Relaxed point defects in Sc2N3Hf (P-3m1)

Each is one defect in a periodic cell, named by the atoms that it adds and removes. Nearby atoms may have rearranged, and its site needn't be the most stable one. Unless it was free, the lattice is the bulk crystal's, which may come from another functional.

O in place of one N atom (Hf42N125OSc84), relaxed in r2SCAN:
252
Lattice="1.5892 8.2577 0 6.3568 -5.5051 0 0 0 -47.0429" pbc="T T T"
N 6.358 -3.669 -45.711
N 1.591 -0.917 -45.711
N 4.769 -0.917 -45.711
N 3.18 1.836 -45.711
N 6.358 1.836 -45.711
N 1.591 4.588 -45.711
N 4.769 4.588 -45.711
Hf 3.18 -1.834 -44.432
Hf 6.358 -1.834 -44.432
Hf 1.591 0.918 -44.432
Hf 4.769 0.918 -44.432
Hf 3.18 3.671 -44.432
Hf 6.358 3.671 -44.432
Hf 1.591 6.423 -44.432
N 4.769 -2.752 -43.158
N 0.001 0.001 -43.158
N 3.18 0.001 -43.158
N 6.358 0.001 -43.158
N 1.591 2.753 -43.158
N 4.769 2.753 -43.158
N 3.18 5.506 -43.158
Sc 6.358 -3.669 -41.797
Sc 1.59 -0.917 -41.797
Sc 4.769 -0.917 -41.797
Sc 3.18 1.836 -41.797
Sc 6.358 1.836 -41.797
Sc 1.59 4.588 -41.797
Sc 4.769 4.588 -41.797
N 3.179 -1.834 -40.522
N 6.358 -1.834 -40.522
N 1.59 0.918 -40.522
N 4.769 0.918 -40.522
N 3.179 3.671 -40.522
N 6.358 3.671 -40.522
N 1.59 6.423 -40.522
Sc 4.768 -2.752 -39.255
Sc 0.001 0.001 -39.255
Sc 3.179 0.001 -39.255
Sc 6.358 0.001 -39.255
Sc 1.59 2.753 -39.255
Sc 4.768 2.753 -39.255
Sc 3.179 5.506 -39.255
N 6.357 -3.67 -37.881
N 1.59 -0.917 -37.881
N 4.768 -0.917 -37.88
N 3.179 1.835 -37.88
N 6.357 1.835 -37.88
N 1.59 4.588 -37.881
N 4.768 4.588 -37.881
Hf 3.179 -1.835 -36.612
Hf 6.357 -1.835 -36.612
Hf 1.59 0.918 -36.612
Hf 4.768 0.918 -36.612
Hf 3.179 3.67 -36.612
Hf 6.357 3.67 -36.612
Hf 1.59 6.423 -36.612
N 4.768 -2.752 -35.356
N 0.001 0 -35.356
N 3.179 0 -35.356
N 6.357 0 -35.356
N 1.59 2.753 -35.356
N 4.768 2.753 -35.356
N 3.179 5.505 -35.356
Sc 6.357 -3.67 -33.941
Sc 1.59 -0.917 -33.941
Sc 4.768 -0.917 -33.94
Sc 3.179 1.836 -33.94
Sc 6.357 1.835 -33.94
Sc 1.59 4.588 -33.941
Sc 4.768 4.588 -33.941
N 3.179 -1.835 -32.731
N 6.357 -1.835 -32.731
N 1.589 0.918 -32.731
N 4.768 0.918 -32.731
N 3.179 3.67 -32.731
N 6.357 3.67 -32.731
N 1.589 6.423 -32.731
Hf 4.768 -2.753 -31.352
Hf 0.002 0.001 -31.352
Hf 3.178 0 -31.352
Hf 6.357 0 -31.352
Hf 1.589 2.754 -31.352
Hf 4.768 2.753 -31.352
Hf 3.179 5.505 -31.353
N 3.18 -1.834 -30.004
N 6.357 -1.835 -30.007
N 1.59 0.919 -30.007
N 4.768 0.918 -30.004
N 3.179 3.67 -30.004
N 6.358 3.67 -30.007
N 1.589 6.424 -30.004
Sc 6.357 -3.67 -28.708
Sc 1.59 -0.921 -28.714
Sc 4.767 -0.917 -28.716
Sc 3.18 1.837 -28.716
Sc 6.358 1.834 -28.716
Sc 1.593 4.59 -28.714
Sc 4.765 4.59 -28.714
N 6.357 -5.497 -27.399
N 4.775 -2.755 -27.399
N 3.173 0.007 -27.405
N 6.355 -0.008 -27.405
N 1.584 2.749 -27.399
N 4.777 2.755 -27.405
N 3.179 5.506 -27.412
Sc 3.183 -1.843 -26.121
Sc 6.357 -1.8 -26.145
Sc 1.62 0.901 -26.145
Sc 4.768 0.918 -26.121
Sc 3.17 3.671 -26.121
Sc 6.328 3.653 -26.145
Sc 1.595 6.431 -26.121
O 6.357 -3.67 -24.822
N 1.579 -0.906 -24.82
N 4.779 -0.928 -24.821
N 3.164 1.832 -24.82
N 6.362 1.851 -24.82
N 1.585 4.573 -24.819
N 4.784 4.592 -24.819
Sc 4.738 -2.735 -23.495
Sc 3.175 0.009 -23.52
Sc 6.352 -0.007 -23.52
Sc 1.621 2.771 -23.495
Sc 4.778 2.752 -23.52
Sc 3.179 5.506 -23.521
Sc 1.591 8.223 -23.495
N 3.187 -1.842 -22.236
N 6.359 -1.842 -22.242
N 1.583 0.922 -22.242
N 4.769 0.918 -22.228
N 3.169 3.668 -22.237
N 6.364 3.675 -22.242
N 1.593 6.434 -22.236
Sc 6.358 -3.669 -20.924
Sc 1.591 -0.917 -20.915
Sc 4.768 -0.913 -20.917
Sc 3.183 1.834 -20.917
Sc 6.354 1.834 -20.917
Sc 1.59 4.589 -20.915
Sc 4.768 4.587 -20.915
N 4.767 -2.753 -19.633
N 0.002 0 -19.633
N 3.179 0 -19.636
N 6.359 0 -19.636
N 1.59 2.754 -19.633
N 4.769 2.754 -19.636
N 3.179 5.506 -19.637
Sc 3.18 -1.835 -18.334
Sc 6.358 -1.836 -18.336
Sc 1.589 0.919 -18.336
Sc 4.768 0.918 -18.332
Sc 3.178 3.67 -18.334
Sc 6.359 3.671 -18.336
Sc 1.59 6.424 -18.334
N 6.358 -3.67 -17.034
N 1.59 -0.917 -17.034
N 4.768 -0.917 -17.035
N 3.18 1.835 -17.035
N 6.358 1.835 -17.035
N 1.59 4.588 -17.034
N 4.768 4.588 -17.034
Hf 4.768 -2.752 -15.69
Hf 0.001 0 -15.69
Hf 3.179 0 -15.691
Hf 6.358 0 -15.691
Hf 1.59 2.753 -15.69
Hf 4.769 2.753 -15.691
Hf 3.179 5.506 -15.69
N 6.358 -3.67 -14.311
N 1.59 -0.917 -14.311
N 4.768 -0.917 -14.311
N 3.179 1.835 -14.311
N 6.357 1.835 -14.311
N 1.59 4.588 -14.311
N 4.768 4.588 -14.311
Sc 3.179 -1.835 -13.101
Sc 6.358 -1.835 -13.101
Sc 1.59 0.918 -13.101
Sc 4.768 0.918 -13.101
Sc 3.179 3.67 -13.101
Sc 6.358 3.67 -13.101
Sc 1.59 6.423 -13.101
N 4.769 -2.752 -11.685
N 0.001 0 -11.685
N 3.179 0.001 -11.685
N 6.358 0 -11.685
N 1.59 2.753 -11.685
N 4.769 2.753 -11.685
N 3.179 5.506 -11.685
Hf 6.358 -3.67 -10.43
Hf 1.59 -0.917 -10.43
Hf 4.769 -0.917 -10.43
Hf 3.179 1.836 -10.43
Hf 6.358 1.836 -10.43
Hf 1.59 4.588 -10.43
Hf 4.769 4.588 -10.43
N 3.179 -1.834 -9.161
N 6.358 -1.834 -9.161
N 1.59 0.918 -9.161
N 4.769 0.918 -9.161
N 3.18 3.671 -9.161
N 6.358 3.671 -9.161
N 1.59 6.423 -9.161
Sc 4.769 -2.752 -7.786
Sc 0.001 0.001 -7.786
Sc 3.18 0.001 -7.786
Sc 6.358 0.001 -7.786
Sc 1.59 2.753 -7.786
Sc 4.769 2.753 -7.786
Sc 3.18 5.506 -7.786
N 6.358 -3.669 -6.519
N 1.59 -0.917 -6.519
N 4.769 -0.917 -6.519
N 3.18 1.836 -6.519
N 6.358 1.836 -6.519
N 1.59 4.588 -6.519
N 4.769 4.588 -6.519
Sc 3.18 -1.834 -5.244
Sc 6.358 -1.834 -5.244
Sc 1.591 0.918 -5.244
Sc 4.769 0.918 -5.244
Sc 3.18 3.671 -5.244
Sc 6.358 3.671 -5.244
Sc 1.591 6.423 -5.244
N 4.769 -2.752 -3.883
N 0.002 0.001 -3.883
N 3.18 0.001 -3.883
N 6.358 0.001 -3.883
N 1.591 2.753 -3.883
N 4.769 2.753 -3.883
N 3.18 5.506 -3.883
Hf 6.358 -3.669 -2.609
Hf 1.591 -0.917 -2.609
Hf 4.769 -0.917 -2.609
Hf 3.18 1.836 -2.609
Hf 6.358 1.836 -2.609
Hf 1.591 4.588 -2.609
Hf 4.769 4.588 -2.609
N 3.18 -1.834 -1.33
N 6.358 -1.834 -1.33
N 1.591 0.918 -1.33
N 4.769 0.918 -1.33
N 3.18 3.671 -1.33
N 6.358 3.671 -1.33
N 1.591 6.423 -1.33
Sc 4.769 -2.752 0.001
Sc 0.002 0.001 0.001
Sc 3.18 0.001 0.001
Sc 6.358 0.001 0.001
Sc 1.591 2.753 0.001
Sc 4.769 2.753 0.001
Sc 3.18 5.506 0.001
